Relaxed crystal structures

RbZnTiOF5 (Imma), relaxed in PBE0:
{"group": "Imma", "cell": {"a": 7.211, "b": 7.271, "c": 10.509}, "sites": [["Rb", "4e", 0, 0.25, 0.6144], ["Zn", "4a", 0, 0, 0], ["Ti", "4c", 0.25, 0.25, 0.25], ["O", "4e", 0, 0.25, 0.2846], ["F", "4e", 0, 0.25, 0.9274], ["F", "16j", 0.2159, 0.0612, 0.123]]}

RbLuZnF6 (Imma), relaxed in PBE0:
{"group": "Imma", "cell": {"a": 8.017, "b": 7.541, "c": 11.019}, "sites": [["Rb", "4e", 0, 0.25, 0.7024], ["Zn", "4a", 0, 0, 0], ["Lu", "4c", 0.25, 0.25, 0.25], ["F", "4e", 0, 0.25, 0.3237], ["F", "4e", 0, 0.25, 0.953], ["F", "16j", 0.1801, 0.0385, 0.1328]]}

LuZnF5 (C2/c), relaxed in PBE0:
{"group": "C2/c", "cell": {"a": 8.594, "b": 8.529, "c": 8.379, "beta": 119.03}, "sites": [["Lu", "4b", 0, 0.5, 0], ["Zn", "4e", 0, 0.12, 0.25], ["F", "4e", 0, 0.5539, 0.25], ["F", "8f", 0.215, 0.0041, 0.3564], ["F", "8f", -0.0033, 0.2584, 0.068]]}

LuZnF5 (C2/c), relaxed in r2SCAN:
{"group": "C2/c", "cell": {"a": 8.874, "b": 6.542, "c": 8.1, "beta": 117.79}, "sites": [["Lu", "4b", 0, 0.5, 0], ["Zn", "4e", 0, -0.0083, 0.25], ["F", "4e", 0, 0.6155, 0.25], ["F", "8f", 0.2356, -0.0628, 0.3482], ["F", "8f", -0.0353, 0.1923, 0.0535]]}

RbLuZnF6 (Pnma), relaxed in PBE0:
{"group": "Pnma", "cell": {"a": 7.83, "b": 7.559, "c": 9.824}, "sites": [["Rb", "4c", 0.0833, 0.25, 0.6415], ["Zn", "4a", 0, 0, 0], ["Lu", "4c", 0.189, 0.25, 0.2485], ["F", "4c", 0.9391, 0.25, 0.3441], ["F", "4c", 0.0964, 0.25, 1.0272], ["F", "8d", 0.1158, -0.0208, 0.1832], ["F", "8d", 0.78, 0.0749, 0.0927]]}

CsLuZnF6 (Pnma), relaxed in PBE0:
{"group": "Pnma", "cell": {"a": 7.851, "b": 7.618, "c": 10.062}, "sites": [["Cs", "4c", 0.054, 0.25, 0.6354], ["Zn", "4a", 0, 0, 0], ["Lu", "4c", 0.1957, 0.25, 0.2422], ["F", "4c", 0.949, 0.25, 0.3404], ["F", "4c", 0.0982, 0.25, 1.024], ["F", "8d", 0.1292, -0.0165, 0.1732], ["F", "8d", 0.7882, 0.0742, 0.1035]]}

LuZn2Hf2F15 (R3c), relaxed in PBE0:
{"group": "R3c", "cell": {"a": 5.714, "c": 70.949}, "sites": [["Lu", "6a", 0, 0, 0.0024], ["Zn", "6a", 0, 0, 0.7003], ["Hf", "6a", 0, 0, 0.3998], ["Zn", "6a", 0, 0, 0.0986], ["Hf", "6a", 0, 0, 0.7981], ["F", "18b", 0.3465, 0.2392, 0.0175], ["F", "18b", 0.0009, 0.4601, 0.0511], ["F", "18b", 0.66, 0.861, 0.0834], ["F", "18b", 0.3333, 0.1395, 0.116], ["F", "18b", 0.9928, 0.5257, 0.1484]]}

Lu2Zn5Hf5F36 (P-1), relaxed in PBE0:
{"group": "P-1", "cell": {"a": 13.724, "b": 7.857, "c": 8.157, "alpha": 89.79, "beta": 90.08, "gamma": 90.51}, "sites": [["Lu", "1a", 0, 0, 0], ["Lu", "1b", 0, 0, 0.5], ["Zn", "1e", 0.5, 0.5, 0], ["Hf", "1h", 0.5, 0.5, 0.5], ["Zn", "2i", 0.2573, 0.2553, 0.0021], ["Hf", "2i", 0.259, 0.7503, 0.0008], ["Hf", "2i", 0.251, 0.2494, 0.5], ["Zn", "2i", 0.2512, 0.7527, 0.502], ["F", "2i", 0.1188, 0.1738, 0.0354], ["F", "2i", 0.1145, 0.8121, -0.0218], ["F", "2i", 0.1104, 0.1948, 0.461], ["F", "2i", 0.1154, 0.8258, 0.5234], ["F", "2i", 0.3904, 0.3402, 0.9735], ["F", "2i", 0.3981, 0.6916, 1.0177], ["F", "2i", 0.3968, 0.3135, 0.5296], ["F", "2i", 0.3944, 0.6724, 0.4873], ["F", "2i", 0.2898, -0.0007, 0.9983], ["F", "2i", 0.2895, 0.0056, 0.5006], ["F", "2i", 0.2155, 0.5073, 0.0043], ["F", "2i", 0.2225, 0.4976, 0.5015], ["F", "2i", 0.9923, -0.0573, 0.251], ["F", "2i", 0.4936, 0.4706, 0.2603], ["F", "2i", 0.2732, 0.2604, 0.2606], ["F", "2i", 0.2465, 0.7584, 0.2472], ["F", "2i", 0.2364, 0.2421, 0.7413], ["F", "2i", 0.266, 0.7452, 0.7546]]}

LuZn2Hf2F15 (P2/c), relaxed in PBE0:
{"group": "P2/c", "cell": {"a": 10.915, "b": 7.899, "c": 8.159, "beta": 89.78}, "sites": [["Lu", "2a", 0, 0, 0], ["Zn", "4g", 0.3114, 0.2481, 0.0011], ["Hf", "4g", 0.3261, 0.7478, -0.0003], ["F", "4g", 0.1402, 0.1824, 0.0307], ["F", "4g", 0.1454, 0.8117, 0.9741], ["F", "4g", 0.3577, 0.9972, -0.0013], ["F", "4g", 0.2838, 0.5017, -0.0001], ["F", "4g", 0.4956, 0.2971, 0.9785], ["F", "2e", 0, 0.9441, 0.25], ["F", "4g", 0.3375, 0.257, 0.255], ["F", "4g", 0.3041, 0.7542, 0.2439]]}

LuZn2Hf2F15 (C222), relaxed in PBE0:
{"group": "C222", "cell": {"a": 21.788, "b": 8.173, "c": 7.918}, "sites": [["Lu", "4k", 0.25, 0.25, 0.019], ["Zn", "8l", 0.4074, 0.2511, 0.2514], ["Hf", "8l", 0.4112, 0.2496, 0.7507], ["F", "8l", 0.3205, 0.2781, 0.1945], ["F", "8l", 0.321, 0.2715, 0.8174], ["F", "8l", 0.4278, 0.2461, 0.9992], ["F", "8l", 0.3919, 0.2515, 0.504], ["F", "8l", 0.4991, 0.2322, 0.2951], ["F", "4e", 0.2679, 0, 0], ["F", "8l", 0.417, 0.5061, 0.2523], ["F", "8l", 0.4027, 0.9947, 0.2496]]}

LuZn3Hf3F21 (C2/c), relaxed in PBE0:
{"group": "C2/c", "cell": {"a": 29.758, "b": 7.933, "c": 8.119, "beta": 89.88}, "sites": [["Lu", "4a", 0, 0, 0], ["Zn", "8f", 0.1154, 0.2454, 0.0013], ["Hf", "8f", 0.1182, 0.7455, -0.0002], ["Hf", "4c", 0.25, 0.25, 0], ["Zn", "4d", 0.25, 0.25, 0.5], ["F", "8f", 0.0524, 0.1777, 0.0322], ["F", "8f", 0.0521, 0.8081, 0.9717], ["F", "8f", 0.1307, 0.9932, 0.9985], ["F", "8f", 0.1044, 0.499, -0.0001], ["F", "8f", 0.1834, 0.2871, 0.9812], ["F", "8f", 0.1837, 0.703, 0.0225], ["F", "8f", 0.2396, 0.0007, 0.0005], ["F", "8f", 0.245, 0.2531, 0.2465], ["F", "4e", 0, 0.9398, 0.25], ["F", "8f", 0.1236, 0.2583, 0.2546], ["F", "8f", 0.1107, 0.7534, 0.245]]}

LuZn3Hf3F21 (C2/c), relaxed in r2SCAN:
{"group": "C2/c", "cell": {"a": 29.315, "b": 7.85, "c": 7.982, "beta": 89.85}, "sites": [["Lu", "4a", 0, 0, 0], ["Zn", "8f", 0.1159, 0.2451, 0.0008], ["Hf", "8f", 0.1188, 0.745, -0.0008], ["Hf", "4c", 0.25, 0.25, 0], ["Zn", "4d", 0.25, 0.25, 0.5], ["F", "8f", 0.0531, 0.1741, 0.0489], ["F", "8f", 0.0527, 0.8111, 0.955], ["F", "8f", 0.1333, 0.9939, 0.9968], ["F", "8f", 0.1027, 0.4982, -0.0009], ["F", "8f", 0.1835, 0.2962, 0.9622], ["F", "8f", 0.1841, 0.6938, 0.0424], ["F", "8f", 0.2368, 0, 0.0011], ["F", "8f", 0.2398, 0.2578, 0.2483], ["F", "4e", 0, 0.919, 0.25], ["F", "8f", 0.1291, 0.263, 0.2522], ["F", "8f", 0.1065, 0.7598, 0.2457]]}

LuZn3Hf3F21 (P4212), relaxed in PBE0:
{"group": "P42_12", "cell": {"a": 5.731, "c": 28.419}, "sites": [["Lu", "2c", 0, 0.5, 0.0034], ["Zn", "2c", 0, 0.5, 0.1454], ["Hf", "2c", 0, 0.5, 0.2874], ["Zn", "2c", 0, 0.5, 0.429], ["Hf", "2c", 0, 0.5, 0.5706], ["Zn", "2c", 0, 0.5, 0.7119], ["Hf", "2c", 0, 0.5, 0.8532], ["F", "2c", 0, 0.5, 0.0765], ["F", "2c", 0, 0.5, 0.2169], ["F", "2c", 0, 0.5, 0.3579], ["F", "2c", 0, 0.5, 0.5002], ["F", "2c", 0, 0.5, 0.6411], ["F", "2c", 0, 0.5, 0.7831], ["F", "2c", 0, 0.5, 0.9249], ["F", "4e", 0.3224, 0.3224, 0], ["F", "8g", 0.2515, 0.2445, 0.1464], ["F", "8g", 0.2476, 0.2527, 0.2876], ["F", "8g", 0.2525, 0.2474, 0.4293]]}

LuZn3Hf3F21 (Cmc21), relaxed in PBE0:
{"group": "Cmc2_1", "cell": {"a": 5.748, "b": 40.02, "c": 8.122}, "sites": [["Lu", "4a", 0, 0.0037, -0.0005], ["Zn", "4a", 0, 0.5733, 0.0027], ["Hf", "4a", 0, 0.5742, 0.4987], ["Hf", "4a", 0, 0.144, -0.0007], ["Zn", "4a", 0, 0.1444, 0.5009], ["Zn", "4a", 0, 0.7145, 0.0007], ["Hf", "4a", 0, 0.7147, 0.4996], ["F", "8b", 0.2606, 0.0386, 0.0322], ["F", "8b", 0.259, 0.0375, 0.4718], ["F", "8b", 0.2486, 0.1092, 0.9851], ["F", "8b", 0.2473, 0.108, 0.5172], ["F", "8b", 0.2471, 0.1794, 0.0073], ["F", "8b", 0.2538, 0.1792, 0.4941], ["F", "8b", 0.2486, 0.2503, 0.0006], ["F", "4a", 0, 0.9884, 0.2459], ["F", "4a", 0, 0.5812, 0.2568], ["F", "4a", 0, 0.5683, 0.7433], ["F", "4a", 0, 0.1413, 0.2472], ["F", "4a", 0, 0.1473, 0.7529], ["F", "4a", 0, 0.7157, 0.2532], ["F", "4a", 0, 0.7139, 0.7469]]}
